Relaxed structures: amorphous B58Ge18Si18Zn6 oxide

A learned potential made each cell by melting and quenching, and DFT then relaxed it at 0 K.

A cell of the glass, with its volume free (B22Ge7O63Si7Zn2), relaxed in r2SCAN+rVV10:
101
Lattice="11.2208 0 0 0 11.2208 0 0 0 11.2208" pbc="T T T"
Ge 2.995 0.524 0.016
O 8.626 9.287 0.017
O 1.292 0.271 0.227
O 9.522 3.916 0.193
O 0.171 8.824 0.432
Ge 10.148 10.03 0.547
O 5.96 7.766 0.664
Zn 6.472 9.581 0.661
O 3.665 4.638 0.948
O 1.842 6.855 0.854
O 0.917 4.058 1.096
O 3.92 10.99 1.267
Ge 2.13 5.258 1.496
Si 0.813 7.884 1.593
O 6.274 11.125 1.629
B 5.05 0.385 1.829
O 9.864 10.506 2.194
O 10.873 6.972 2.267
Ge 5.789 7.324 2.302
O 11.15 1.316 2.511
O 4.853 1.472 2.675
O 2.511 2.015 2.69
O 1.506 8.788 2.766
B 10.268 0.345 2.957
O 6.378 5.791 2.993
O 4.149 7.407 2.952
O 2.206 5.367 3.239
O 6.801 8.491 3.212
B 3.763 2.041 3.258
Si 1.044 2.089 3.412
B 10.522 6.749 3.587
O 0.676 3.614 3.795
O 9.412 6.076 3.886
B 6.487 9.511 4.058
O 9.782 0.432 4.22
B 1.581 4.581 4.172
B 6.102 5.733 4.327
B 4.029 7.075 4.283
O 7.464 10.363 4.437
O 3.97 2.634 4.498
Ge 1.514 8.271 4.461
O 0.119 7.221 4.628
O 5.202 9.623 4.562
O 6.62 2.891 4.662
O 1.182 1.305 4.809
O 5.019 6.315 4.923
O 2.98 7.508 5.027
B 7.461 3.82 5.207
O 7.077 5.155 5.181
B 4.628 10.684 5.222
Si 8.735 10.915 5.211
Si 5.315 2.208 5.345
O 5.361 0.601 5.411
O 1.891 4.834 5.456
Zn 8.713 6.557 5.473
O 1.189 9.594 5.557
O 3.335 10.602 5.602
O 8.64 3.502 5.82
O 9.449 9.709 6.004
B 2.048 10.534 6.04
O 8.278 0.869 6.237
Si 0.977 1.61 6.389
O 10.65 1.948 6.707
Si 9.065 2.195 6.718
B 1.819 4.261 6.684
O 5.398 2.724 6.895
O 1.807 2.899 6.891
O 8.514 7.67 6.877
O 1.561 0.218 6.99
B 9.037 8.891 7.032
O 1.786 5.104 7.742
B 5.382 1.838 7.952
O 4.802 10.089 8.106
O 4.224 1.167 8.216
O 8.611 2.529 8.229
O 9.131 9.466 8.323
O 5.644 7.904 8.419
B 5.632 9.222 8.731
B 4.136 11.127 8.727
O 6.456 1.594 8.758
B 1.644 4.727 9.045
B 7.653 2.146 9.122
B 6.402 6.941 9.064
O 5.815 5.731 9.236
O 7.671 7.183 9.526
O 0.383 4.804 9.593
Ge 8.141 8.852 9.601
O 2.73 4.31 9.749
O 6.559 9.724 9.67
O 3.396 10.811 9.815
B 6.215 4.739 10.084
O 0.348 2.159 10.292
O 7.927 2.392 10.438
O 5.313 3.759 10.37
O 7.481 4.707 10.591
O 10.293 0.211 10.738
B 0.25 0.913 10.827
Si 3.769 3.715 10.823
B 8.317 3.654 10.826
Ge 11.163 3.744 10.912
O 3.438 2.179 11.096

A cell of the glass, with its volume free (B22Ge7O63Si7Zn2), relaxed in r2SCAN+rVV10:
101
Lattice="11.1002 0 0 0 11.1002 0 0 0 11.1002" pbc="T T T"
B 0.057 0.183 0.058
Ge 2.841 10.572 0.216
Si 10.156 2.771 0.329
O 6.135 3.56 0.276
O 8.598 2.416 0.367
Si 3.135 5.016 0.415
O 1.112 10.467 0.396
O 0.023 1.477 0.469
B 6.502 10.938 0.489
O 1.612 4.473 0.627
O 6.42 1.092 1.025
Si 7.138 2.516 1.027
O 6.128 8.049 1.05
O 7.492 10.123 1.089
B 7.319 8.833 1.296
O 0.061 7.138 1.458
O 10.651 3.715 1.564
B 0.863 4.105 1.716
O 3.747 10.6 1.701
O 3.881 5.141 1.848
B 6.885 7.13 1.832
O 8.08 7.854 1.949
O 6.572 5.976 2.414
O 7.418 3.043 2.528
O 3.324 8.437 2.575
B 4.051 9.6 2.579
O 1.428 4.12 2.938
Si 0.263 7.463 3.019
Ge 5.081 5.323 3.068
O 0.547 9.044 3.233
O 5.08 9.73 3.455
O 1.562 6.695 3.632
B 6.918 3.262 3.748
B 10.843 10.057 3.661
O 10.104 6.887 3.85
O 9.524 9.819 3.793
O 0.306 0.175 3.905
O 5.664 3.891 3.922
Ge 3.069 7.471 4.018
O 9.492 1.61 4.239
O 5.452 1.123 4.343
B 10.86 1.377 4.27
O 4.393 6.357 4.291
O 7.388 10.399 4.385
Si 0.958 3.908 4.469
Si 5.819 10.688 4.538
O 0.639 2.336 4.638
B 9.823 5.795 4.6
O 10.7 4.756 4.802
B 8.583 9.907 4.763
O 7.599 2.962 4.901
B 8.828 2.386 5.158
O 8.586 5.755 5.204
Zn 4.819 2.416 5.402
O 2.234 4.274 5.361
O 2.92 8.426 5.469
O 8.852 9.507 6.046
O 5.355 10.19 6.007
O 9.395 2.528 6.39
O 0.244 8.673 6.514
B 2.889 4.027 6.569
O 4.057 3.405 6.657
Ge 8.39 5.875 6.939
Ge 1.946 8.68 6.893
O 6.169 8.132 6.965
B 5.392 9.238 6.967
B 9.94 3.527 7.142
Si 9.816 8.76 7.106
O 0.198 3.512 7.344
O 6.773 5.923 7.503
O 9.304 7.273 7.461
O 2.354 10.302 7.471
O 2.298 4.518 7.72
O 9.176 4.52 7.699
B 6.183 7.11 7.944
B 3.625 10.542 7.913
B 0.99 4.428 8.011
O 4.526 9.476 8.019
O 2.498 7.49 8.065
O 4.04 0.672 8.282
O 9.773 9.648 8.455
O 0.486 5.275 8.969
O 5.731 7.211 9.185
B 4.159 1.246 9.515
O 5.119 2.187 9.708
B 10.604 4.858 9.827
Ge 2.352 7.667 9.798
B 9.758 9.643 9.811
O 10.434 3.519 10.026
O 0.667 8.003 9.994
Zn 5.358 8.772 10.06
O 3.268 9.096 10.388
O 10.113 10.797 10.443
O 3.23 0.952 10.503
B 5.069 3.252 10.557
O 3.928 3.987 10.579
O 9.881 5.769 10.557
O 9.295 8.561 10.564
O 5.713 10.508 10.609
O 3.052 6.446 10.779
Ge 10.48 7.347 10.977

A cell of the glass, with its volume free (B22Ge6O62Si7Zn3), relaxed in r2SCAN+rVV10:
100
Lattice="10.8261 0 0 0 10.8261 0 0 0 10.8261" pbc="T T T"
O 1.435 6.272 0.099
Si 1.379 4.672 0.308
O 10.706 4.242 0.602
O 4.792 4.466 0.639
O 2.755 8.135 0.669
O 10.138 10.699 0.832
Si 9.16 4.882 0.863
O 5.75 10.433 0.939
B 1.831 7.212 0.996
O 2.16 0.098 1.063
O 8.448 3.474 1.268
B 9.851 9.748 1.744
O 7.527 1.388 1.808
O 2.091 4.408 1.823
B 7.514 2.783 1.918
O 8.56 9.432 2.04
Ge 3.871 4.606 2.085
O 9.441 5.859 2.124
Si 6.3 0.401 2.22
B 1.88 0.596 2.267
O 1.237 7.111 2.299
O 0.121 9.191 2.346
O 1.057 1.678 2.491
O 4.028 6.264 2.553
O 6.572 3.396 2.688
Zn 0.208 5.143 2.786
O 5.179 1.37 2.917
B 0.422 8.013 2.956
B 7.853 9.331 3.23
O 6.741 10.112 3.344
O 2.564 0.108 3.396
B 5.59 2.746 3.444
O 4.263 3.493 3.374
O 3.276 8.681 3.417
B 0.972 2.423 3.664
O 10.727 3.394 3.757
Ge 3.909 7.17 4.031
Zn 3.464 1.835 4.136
B 3.046 9.826 4.072
O 10.82 7.71 4.214
O 8.276 8.555 4.26
O 1.761 2.363 4.713
O 5.532 7.32 4.688
O 5.902 2.62 4.841
O 8.598 4.155 5.087
Si 9.654 8.488 5.086
Si 9.98 3.337 5.25
O 2.888 6.525 5.318
B 5.885 6.198 5.433
O 3.242 9.939 5.42
O 10.109 10.029 5.368
O 9.71 1.782 5.559
O 7.178 5.924 5.619
O 4.306 1.163 5.846
B 5.505 1.957 5.933
O 4.89 5.402 5.949
B 8.07 5.008 6.03
B 3.456 0.143 6.301
B 3.705 6.021 6.339
Si 9.682 0.396 6.393
O 10.823 4.119 6.391
O 9.44 7.685 6.466
O 8.201 0.095 7.001
O 6.171 2.084 7.079
O 8.551 5.009 7.331
O 2.815 0.18 7.486
O 10.804 0.461 7.576
O 3.417 6.248 7.633
O 1.013 8.614 7.569
Si 10.109 4.689 7.756
Ge 10.391 7.688 7.941
Ge 7.202 1.116 8.082
Ge 1.318 10.265 8.068
O 0.003 6.045 8.272
O 8.345 2.332 8.548
O 5.629 5.932 8.552
B 4.374 6.29 8.682
O 5.969 0.227 8.924
O 10.289 3.547 8.877
B 9.507 2.487 9.234
O 9.49 8.433 9.233
Zn 6.921 5.044 9.547
B 8.419 9.173 9.633
O 7.167 8.673 9.836
O 1.403 10.112 9.806
O 6.175 3.293 9.949
O 3.813 6.781 9.867
O 4.279 9.107 9.929
O 8.59 10.549 9.855
O 1.932 1.545 9.99
O 2.241 3.875 10.047
Ge 5.841 9.82 10.144
O 9.914 1.671 10.243
B 2.764 2.601 10.194
O 8.526 5.491 10.369
B 3.631 7.987 10.413
O 4.05 2.383 10.534
B 1.835 0.327 10.58
B 9.508 0.436 10.596
B 5.054 3.367 10.619

A cell of the glass, with its volume free (B22Ge7O63Si7Zn2), relaxed in r2SCAN+rVV10:
101
Lattice="11.7377 0 0 0 11.7377 0 0 0 11.7377" pbc="T T T"
O 10.883 2.728 0.051
O 4.783 7.57 0.063
Si 3.495 6.605 0.297
Ge 2.034 9.26 0.332
O 3.053 2.406 0.459
O 2.181 7.538 0.607
Ge 5.095 9.191 0.64
O 3.546 10.048 0.731
O 0.011 0.449 1.069
O 5.837 2.826 1.059
O 0.773 9.926 1.309
Si 11.477 2.037 1.371
O 3.735 5.599 1.503
B 2.475 2.905 1.614
B 6.871 2.173 1.652
O 1.14 2.72 1.814
O 8.106 2.766 1.821
B 0.561 11.191 1.817
O 6.71 0.89 2.125
O 5.793 9.123 2.226
O 10.371 2.258 2.522
B 4.007 4.665 2.464
O 3.208 3.565 2.556
B 9.14 2.797 2.748
O 8.364 11.008 2.656
B 7.547 0.297 3.02
O 6.134 6.931 3.088
O 0.907 11.475 3.115
B 5.638 8.172 3.225
O 5.017 4.818 3.355
B 6.112 5.623 3.486
O 10.148 9.801 3.629
B 8.805 10.088 3.553
O 7.299 5.093 3.901
O 2.806 9.354 3.921
O 8.906 3.385 3.953
O 7.598 0.778 4.308
B 7.635 3.824 4.253
Ge 1.437 10.36 4.339
O 4.971 8.56 4.358
O 7.914 9.482 4.4
B 4.074 9.596 4.377
B 10.716 9.126 4.69
O 4.341 10.857 4.816
B 6.632 1.631 4.865
O 6.731 2.982 4.85
O 0.316 9.122 4.859
O 5.528 1.05 5.392
O 9.955 8.485 5.643
B 5.318 11.446 5.561
O 1.599 11.419 5.71
Si 8.345 8.737 5.793
O 7.503 7.385 5.872
O 5.899 5.596 6.403
O 6.069 10.664 6.4
B 6.643 6.761 6.678
B 7.316 10.898 6.918
O 10.07 0.463 7.015
O 8.174 9.823 7.005
B 8.871 1.121 7.209
Si 2.105 11.438 7.227
O 3.587 0.359 7.292
O 7.687 0.423 7.261
O 8.834 2.473 7.303
O 8.88 5.256 7.457
B 5.303 6.004 7.607
O 2.139 9.933 7.815
B 9.765 6.236 7.874
O 6.071 7.142 7.904
O 11.103 5.864 7.994
O 1.093 0.673 8.103
O 9.272 7.453 8.12
O 4.221 5.508 8.228
O 5.621 2.178 8.273
Zn 10.316 8.883 8.326
Ge 11.108 0.235 8.413
Ge 8.528 3.821 8.351
B 0.511 6.471 8.361
O 1.643 5.737 8.546
O 0.552 7.872 8.551
Ge 4.543 0.863 8.657
O 6.895 4.055 8.909
O 11.19 10.336 8.858
O 3.113 7.829 9.033
Si 1.844 8.847 8.962
Si 3.08 6.206 9.138
B 5.878 3.183 9.186
O 5.436 11.237 9.306
O 0.439 3.265 9.55
Zn 1.865 2.211 9.592
O 10.474 1.227 9.685
O 9.53 3.701 9.774
O 3.438 1.387 9.911
Si 10.793 2.764 10.178
O 5.165 3.373 10.333
O 1.647 9.56 10.393
O 3.233 5.751 10.678
B 5.618 11.231 10.675
O 6.067 10.055 11.237
O 5.407 0.583 11.462
Ge 4.696 2.197 11.563

A cell of the glass, with its volume free (B22Ge7O61Si6Zn2), relaxed in r2SCAN+rVV10:
98
Lattice="11.2605 0 0 0 11.2605 0 0 0 11.2605" pbc="T T T"
O 6.465 8.506 0.237
Si 3.008 9.617 0.161
O 10.104 5.035 0.467
O 6.267 11.191 0.478
B 10.199 3.656 0.6
Si 6.141 6.925 0.585
O 10.376 8.564 0.611
O 2.414 11.023 0.735
B 2.985 1 0.828
O 8.549 9.989 0.844
O 7.592 6.26 1.05
Si 6.928 9.843 1.033
B 9.436 9.108 1.443
O 3.594 8.878 1.458
O 10.798 3.173 1.702
O 2.539 1.851 1.816
O 5.213 6.882 1.904
O 2.608 6.516 1.971
Si 3.815 7.542 2.324
O 0.993 4.877 2.396
O 6.648 9.706 2.624
B 11.238 4.032 2.694
B 2.176 5.469 2.704
O 9.352 8.749 2.751
B 3.041 2.062 3.057
O 4.275 1.605 3.397
Ge 7.84 8.93 3.646
O 2.95 4.964 3.738
O 10.568 4.01 3.886
O 7.179 7.348 3.85
O 3.819 7.919 3.909
O 2.272 2.703 4.022
O 6.215 5.223 4.325
O 6.607 1.125 4.376
O 1.514 7.644 4.4
B 2.304 3.986 4.474
B 7.215 6.159 4.484
O 9.254 1.287 4.629
Si 5.167 1.727 4.754
B 2.822 7.857 4.82
O 10.544 7.027 4.981
O 8.028 9.882 5.086
Ge 7.887 0.39 5.305
O 5.185 3.271 5.255
B 0.528 7.452 5.33
B 10.383 1.178 5.371
B 5.663 4.542 5.377
O 8.204 5.817 5.362
Ge 11.12 3.9 5.542
O 1.555 4.371 5.56
O 10.931 11.193 5.592
O 4.488 0.834 5.927
O 11.01 2.23 6.009
Si 9.544 6.348 6.088
O 3.085 7.997 6.166
O 5.781 7.555 6.417
O 5.361 9.915 6.372
O 10.28 4.982 6.627
O 5.578 5.171 6.613
O 0.803 7.629 6.67
O 1.7 10.749 6.734
B 0.359 11.038 6.748
B 4.561 10.979 6.686
B 5.947 8.819 6.931
O 7.795 0.705 6.984
B 6.087 6.371 7.045
B 2.077 7.906 7.092
O 9.162 7.458 7.185
O 3.776 10.925 7.822
B 2.436 10.983 7.881
O 10.958 11.189 7.945
O 6.803 9.001 8.003
O 6.879 6.333 8.174
O 2.37 8.102 8.415
Zn 7.769 10.796 8.409
Ge 8.073 7.745 8.527
O 5.736 3.04 8.963
O 6.05 0.665 9.146
B 0.402 11.124 9.129
O 1.785 11.23 9.074
B 6.539 2.027 9.165
O 0.142 8.294 9.219
O 8.811 9.356 9.253
Zn 6.036 4.807 9.436
B 1.485 8.331 9.449
O 7.888 2.027 9.556
O 8.905 6.965 9.9
B 8.513 3.036 10.218
O 7.94 4.306 10.206
Ge 10.29 9.205 10.236
O 11.012 10.824 10.282
O 4.193 9.96 10.353
Ge 5.043 0.203 10.523
O 5.545 6.164 10.594
O 1.939 8.672 10.69
O 9.64 2.79 10.943
Ge 8.657 5.712 11.062
O 3.985 1.419 11.225

A cell of the glass, with its volume free (B22Ge7O63Si7Zn2), relaxed in r2SCAN+rVV10:
101
Lattice="11.0761 0 0 0 11.0761 0 0 0 11.0761" pbc="T T T"
O 9.33 8.36 0.105
O 7.421 5.334 0.166
O 1.434 2.727 0.802
O 4.311 3.159 0.882
B 1.735 4.067 0.861
B 5.356 10.415 1.025
O 0.387 9.356 1.186
O 1.991 0.517 1.297
B 1.542 8.68 1.389
O 2.749 9.328 1.407
B 2.975 10.681 1.442
O 1.488 7.327 1.535
Si 9.894 9.017 1.504
O 4.281 0.005 1.586
B 1.885 1.809 1.715
O 6.278 9.823 1.822
O 9.214 10.493 1.802
Ge 7.429 5.035 1.889
B 5.043 3.462 2.008
O 6.405 3.611 1.952
O 1.971 4.646 2.061
O 4.101 6.41 2.377
O 9.009 4.685 2.508
Ge 2.371 6.259 2.577
O 9.637 8.068 2.748
O 6.742 6.372 2.764
B 9.588 0.177 2.865
O 2.201 2.106 3.007
B 6.265 9.341 3.1
O 10.916 0.244 3.235
O 4.406 3.614 3.195
Si 5.299 6.792 3.391
O 5.394 8.394 3.514
O 8.667 0.858 3.646
B 9.659 5.01 3.677
O 10.946 4.583 3.793
O 6 1.181 3.997
Si 3.175 2.932 3.995
O 7.193 9.812 4.007
O 1.833 6.451 4.226
Si 7.329 0.321 4.379
Zn 9.077 7.604 4.417
O 1.996 10.272 4.459
Si 0.579 11.035 4.635
B 4.84 0.906 4.7
O 9.071 5.706 4.726
O 5.093 6.112 4.821
O 3.863 1.804 4.948
O 2.464 3.973 4.98
Ge 1.051 5.033 5.048
O 4.708 10.705 5.176
O 10.653 9.984 5.407
O 0.798 1.313 5.476
Ge 3.201 10.032 5.723
O 3.66 8.376 5.941
O 7.382 0.409 6.005
B 4.976 5.851 6.143
O 9.107 8.485 6.247
O 0.212 3.808 6.275
O 0.334 6.186 6.374
B 9.788 9.715 6.394
O 9.538 2.081 6.486
Zn 9.68 4.944 6.52
Si 0.086 2.239 6.578
O 5.949 5.161 6.813
O 7.416 6.996 6.816
B 3.225 7.433 6.82
O 3.87 6.234 6.864
B 7.197 5.619 7.113
Ge 8.504 0.898 7.213
O 2.483 10.627 7.194
B 8.349 7.846 7.283
O 9.493 10.523 7.45
O 8.186 4.855 7.592
O 2.19 7.678 7.702
O 0.635 1.783 8.042
Ge 1.051 6.376 8.003
O 1.857 4.887 8.397
B 2.993 10.687 8.465
O 8.599 8.118 8.575
O 7.834 1.509 8.695
O 4.333 10.793 8.701
B 10.918 1.569 9.147
O 10.829 6.646 9.146
O 0.272 9.237 9.271
O 9.923 2.458 9.409
B 8.564 2.396 9.492
O 3.315 3.434 9.511
O 2.128 10.67 9.521
B 2.314 4.364 9.571
Ge 10.021 8.147 9.61
B 0.771 10.468 9.57
B 4.945 0.194 9.841
O 11.014 0.436 9.887
O 5.047 1.53 10.043
O 5.806 4.09 9.989
Si 4.63 3.043 10.354
O 7.98 3.214 10.383
B 7.067 4.216 10.504
O 5.495 10.392 10.741
O 1.795 4.783 10.768
